Relaxed structures: P63/mmc Co(0001) on Fm-3m Cs2SnCl6(111)

9 cells of Co(0001) on 1 of Cs2SnCl6(111), with [1-210] along [10-1]; the film is strained by −1.7% and −1.7% in the plane and +1.8% along its normal. The learned potential PET-MAD placed the film on the substrate, for up to three pairs of terminations. DFT then relaxed up to 6 Å on each side of the interface, with the rest of the substrate held and the rest of the film rigid, and the same atoms of each slab alone.

The interface (Cl24Co54Cs8Sn4), relaxed in r2SCAN+rVV10:
90
Lattice="7.2744 0 0 -3.6372 6.2998 0 0 0 48" pbc="T T F"
Cl 1.733 1.007 6.941
Cl 5.534 1.004 6.944
Cs -0.001 4.2 6.927
Cl 3.634 4.295 6.939
Sn 7.271 0.001 8.341
Cl -0.002 1.998 9.774
Cl -1.909 5.303 9.773
Cl 1.906 5.302 9.773
Cs 3.64 2.105 9.874
Cs 0 0 12.845
Cl 3.637 0.098 12.914
Cl 1.904 3.101 12.914
Cl 5.371 3.101 12.914
Sn 3.637 2.1 14.33
Cl 1.904 1.099 15.745
Cl 5.371 1.099 15.745
Cl 3.637 4.102 15.745
Cs 0 4.2 15.815
Cs 3.637 2.1 18.784
Cl 0 2.198 18.854
Cl -1.734 5.201 18.854
Cl 1.734 5.201 18.854
Sn 0 4.2 20.269
Cl -1.734 3.199 21.685
Cl 1.734 3.199 21.685
Cl 0 6.202 21.685
Cs 0 0 21.754
Cs -0.029 4.221 24.653
Cl 1.762 1.063 24.884
Cl 5.433 1.067 24.879
Cl 3.601 4.247 24.874
Sn 7.231 0.026 26.333
Cs 3.594 2.139 27.638
Cl -0.052 2.182 28.854
Cl -1.815 5.274 28.86
Cl 1.718 5.279 28.856
Co 2.374 0.07 30.913
Co 4.793 0.07 30.912
Co 1.165 2.166 30.911
Co 6.003 2.166 30.912
Co 2.374 4.261 30.911
Co 4.794 4.26 30.912
Co 7.22 0.067 30.98
Co 3.582 2.166 31.031
Co -0.054 4.266 30.977
Co -0.053 1.47 32.877
Co 2.36 1.458 32.913
Co 4.809 1.458 32.912
Co -1.272 3.562 32.879
Co 1.167 3.561 32.879
Co 3.585 3.58 32.914
Co -2.474 5.663 32.876
Co -0.053 5.674 32.879
Co 2.368 5.663 32.877
Co 2.37 0.066 34.969
Co 4.792 0.067 34.968
Co 7.218 0.068 34.963
Co 1.156 2.169 34.968
Co 3.581 2.167 34.972
Co 6.006 2.169 34.968
Co -0.056 4.267 34.957
Co 2.367 4.267 34.968
Co 4.795 4.267 34.969
Co -0.053 1.465 36.947
Co 2.372 1.465 36.947
Co 4.797 1.465 36.947
Co -1.265 3.565 36.947
Co 1.16 3.565 36.947
Co 3.585 3.565 36.947
Co -2.477 5.665 36.947
Co -0.053 5.665 36.947
Co 2.372 5.665 36.947
Co 2.372 0.066 38.986
Co 4.797 0.066 38.986
Co 7.222 0.066 38.986
Co 1.16 2.166 38.986
Co 3.585 2.166 38.986
Co 6.01 2.166 38.986
Co -0.053 4.265 38.986
Co 2.372 4.265 38.986
Co 4.797 4.265 38.986
Co -0.053 1.465 41.024
Co 2.372 1.465 41.024
Co 4.797 1.465 41.024
Co -1.265 3.565 41.024
Co 1.16 3.565 41.024
Co 3.585 3.565 41.024
Co -2.477 5.665 41.024
Co -0.053 5.665 41.024
Co 2.372 5.665 41.024

The strained slab of P63/mmc Co(0001) alone (Co54), relaxed in r2SCAN+rVV10:
54
Lattice="7.2744 0 0 -3.6372 6.2998 0 0 0 24" pbc="T T F"
Co 2.367 0.068 7.003
Co 4.792 0.068 7.003
Co 7.216 0.068 7.003
Co 1.154 2.168 7.003
Co 3.579 2.168 7.003
Co 6.004 2.168 7.003
Co -0.058 4.268 7.003
Co 2.367 4.268 7.003
Co 4.792 4.268 7.003
Co -0.057 1.467 8.948
Co 2.368 1.467 8.948
Co 4.793 1.467 8.948
Co -1.269 3.567 8.948
Co 1.156 3.567 8.948
Co 3.581 3.567 8.948
Co -2.481 5.667 8.948
Co -0.057 5.667 8.948
Co 2.368 5.667 8.948
Co 2.366 0.068 11.031
Co 4.791 0.068 11.031
Co 7.216 0.068 11.031
Co 1.154 2.168 11.031
Co 3.579 2.168 11.031
Co 6.003 2.168 11.031
Co -0.059 4.268 11.031
Co 2.366 4.268 11.031
Co 4.791 4.268 11.031
Co -0.054 1.465 13.019
Co 2.371 1.465 13.019
Co 4.796 1.465 13.019
Co -1.266 3.565 13.019
Co 1.159 3.565 13.019
Co 3.583 3.565 13.019
Co -2.479 5.665 13.019
Co -0.054 5.665 13.019
Co 2.371 5.665 13.019
Co 2.371 0.066 15.057
Co 4.796 0.066 15.057
Co 7.221 0.066 15.057
Co 1.159 2.166 15.057
Co 3.583 2.166 15.057
Co 6.008 2.166 15.057
Co -0.054 4.265 15.057
Co 2.371 4.265 15.057
Co 4.796 4.265 15.057
Co -0.054 1.465 17.096
Co 2.371 1.465 17.096
Co 4.796 1.465 17.096
Co -1.266 3.565 17.096
Co 1.159 3.565 17.096
Co 3.583 3.565 17.096
Co -2.479 5.665 17.096
Co -0.054 5.665 17.096
Co 2.371 5.665 17.096
